Relaxed structures: Fm-3m CdF2(110) on I4mm BaSrTi2O6(100) [perovskite (110)]

2 cells of CdF2(110) on 1 of BaSrTi2O6(100), with [001] along [010]; the film is strained by +4.2% and +3.7% in the plane and −4.2% along its normal. The learned potential PET-MAD placed the film on the substrate, for up to three pairs of terminations. DFT then relaxed up to 6 Å on each side of the interface, with the rest of the substrate held and the rest of the film rigid, and the same atoms of each slab alone.

The interface (7 Ba, 20 Cd, 40 F, 42 O, 7 Sr and 14 Ti atoms), relaxed in r2SCAN+rVV10:
130
Lattice="5.5771 0 0 0 7.928 0 0 0 50.4" pbc="T T F"
O 1.207 2.054 6.633
O 4.337 5.779 6.632
Ba 5.574 7.88 7.555
O 2.77 7.865 7.678
Ti 2.512 1.963 7.793
O 2.804 3.895 7.792
Sr 5.548 3.917 7.804
Ti 3.041 5.895 7.801
O 4.341 1.905 9.008
O 1.213 5.858 8.987
O 1.497 1.866 9.283
O 4.062 5.955 9.288
Ti 5.515 1.982 10.518
O 5.566 3.871 10.514
Ti 0.052 5.98 10.515
O 0.016 7.843 10.526
Ba 2.774 3.931 10.559
Sr 2.796 7.917 10.55
O 1.398 1.908 11.921
O 4.179 1.908 11.921
O 1.391 5.872 11.928
O 4.186 5.872 11.928
Ti 2.788 1.984 13.319
O 2.788 3.88 13.319
Sr 0 3.954 13.319
Ti 2.788 5.948 13.319
O 2.788 7.844 13.319
Ba 0 7.895 13.319
O 1.398 1.908 14.716
O 4.179 1.908 14.716
O 1.391 5.872 14.709
O 4.186 5.872 14.709
Ti 0 1.984 16.107
O 0 3.88 16.107
Ba 2.788 3.931 16.107
Ti 0 5.948 16.107
O 0 7.844 16.107
Sr 2.788 7.918 16.107
O 1.398 1.908 17.498
O 4.179 1.908 17.498
O 1.391 5.872 17.505
O 4.186 5.872 17.505
Ti 2.788 1.984 18.895
O 2.788 3.88 18.895
Sr 0 3.954 18.895
Ti 2.788 5.948 18.895
O 2.788 7.844 18.895
Ba 0 7.895 18.895
O 4.188 1.913 20.245
O 1.36 5.862 20.247
O 1.416 1.889 20.312
O 4.147 5.895 20.37
Sr 2.786 0.05 21.638
Ba 2.809 3.913 21.627
Ti 0.048 2.013 21.714
O 0.017 3.873 21.661
Ti 5.555 5.984 21.694
O 5.567 7.82 21.694
O 4.126 1.856 22.944
O 1.562 5.949 22.918
O 1.311 1.893 23.129
O 4.464 5.828 23.343
O 2.888 3.901 24.31
Ti 2.732 5.958 24.259
Ti 2.953 2.046 24.355
O 2.869 7.817 24.415
Sr 0.075 3.891 24.801
Ba 0.095 7.917 24.813
O 4.234 1.991 25.652
O 1.616 5.728 25.748
F 1.484 2.088 25.846
F 4.516 4.328 27.23
F 4.426 7.541 27.254
Cd 3.138 1.693 27.424
Cd 2.824 5.935 27.463
F 1.756 0.041 27.936
F 1.843 2.632 28.968
F 4.556 1.849 29.198
Cd 5.482 3.91 29.194
F 1.278 5.696 29.163
Cd 5.516 7.683 29.18
F 4.08 5.883 29.349
F 1.288 0.022 30.952
Cd 2.671 1.97 30.981
F 3.993 3.872 30.991
Cd 2.615 5.884 31.043
F 4.004 7.918 31.013
F 1.232 3.931 31.104
F 1.202 1.959 32.823
F 4.023 1.96 32.824
Cd 5.401 3.94 32.823
F 1.202 5.923 32.823
F 4.023 5.924 32.824
Cd 5.401 7.904 32.823
Cd 2.613 1.958 34.645
F 1.235 3.942 34.647
F 3.99 3.941 34.645
Cd 2.613 5.922 34.645
F 1.235 7.906 34.647
F 3.99 7.905 34.645
F 1.202 1.959 36.468
F 4.023 1.96 36.469
Cd 5.401 3.94 36.468
F 1.202 5.923 36.468
F 4.023 5.924 36.469
Cd 5.401 7.904 36.468
Cd 2.613 1.958 38.291
F 1.235 3.942 38.292
F 3.99 3.941 38.291
Cd 2.613 5.922 38.291
F 1.235 7.906 38.292
F 3.99 7.905 38.291
F 1.203 1.959 40.11
F 4.021 1.963 40.112
Cd 5.401 3.942 40.075
F 1.203 5.923 40.11
F 4.021 5.927 40.112
Cd 5.401 7.906 40.075
F 1.274 3.932 41.875
F 3.954 3.956 41.874
F 1.274 7.896 41.875
F 3.954 7.92 41.874
Cd 2.613 1.961 42.021
Cd 2.613 5.925 42.021
Cd 5.401 3.946 43.564
Cd 5.401 7.91 43.564
F 1.099 1.937 43.757
F 4.123 1.989 43.755
F 1.099 5.901 43.757
F 4.123 5.953 43.755

The strained slab of Fm-3m CdF2(110) alone (20 Cd and 40 F atoms), relaxed in r2SCAN+rVV10:
60
Lattice="5.5771 0 0 0 7.928 0 0 0 30.24" pbc="T T F"
F 1.341 0.02 6.941
F 3.885 3.947 6.941
F 1.341 3.985 6.94
F 3.886 7.914 6.942
Cd 2.614 1.985 7.12
Cd 2.614 5.949 7.12
Cd 5.403 0.002 8.674
Cd 5.402 3.967 8.674
F 1.162 1.993 8.802
F 4.066 1.975 8.803
F 4.064 5.941 8.802
F 1.163 5.958 8.802
F 1.237 0.007 10.563
Cd 2.613 1.984 10.603
F 1.237 3.968 10.564
F 3.989 3.962 10.563
Cd 2.613 5.948 10.603
F 3.989 7.927 10.562
Cd 5.401 0 12.385
F 1.202 1.983 12.385
F 4.023 1.984 12.386
Cd 5.401 3.964 12.385
F 1.202 5.947 12.385
F 4.023 5.948 12.386
F 1.235 0.002 14.209
F 3.99 0.001 14.208
Cd 2.613 1.982 14.208
F 1.235 3.966 14.209
F 3.99 3.965 14.208
Cd 2.613 5.946 14.208
Cd 5.401 0 16.03
F 1.202 1.983 16.03
F 4.023 1.984 16.031
Cd 5.401 3.964 16.03
F 1.202 5.947 16.03
F 4.023 5.948 16.031
F 1.235 0.002 17.854
F 3.99 0.001 17.853
Cd 2.613 1.982 17.853
F 1.235 3.966 17.854
F 3.99 3.965 17.853
Cd 2.613 5.946 17.853
Cd 5.401 0.003 19.637
Cd 5.401 3.967 19.637
F 1.203 1.984 19.672
F 4.021 1.988 19.674
F 1.203 5.948 19.672
F 4.021 5.952 19.674
F 3.953 0.017 21.436
F 1.274 3.956 21.437
F 3.953 3.981 21.436
F 1.274 7.92 21.437
Cd 2.613 1.986 21.583
Cd 2.613 5.95 21.583
Cd 5.401 0.007 23.126
Cd 5.401 3.971 23.126
F 1.099 1.961 23.319
F 4.123 2.013 23.317
F 1.099 5.925 23.319
F 4.123 5.977 23.317
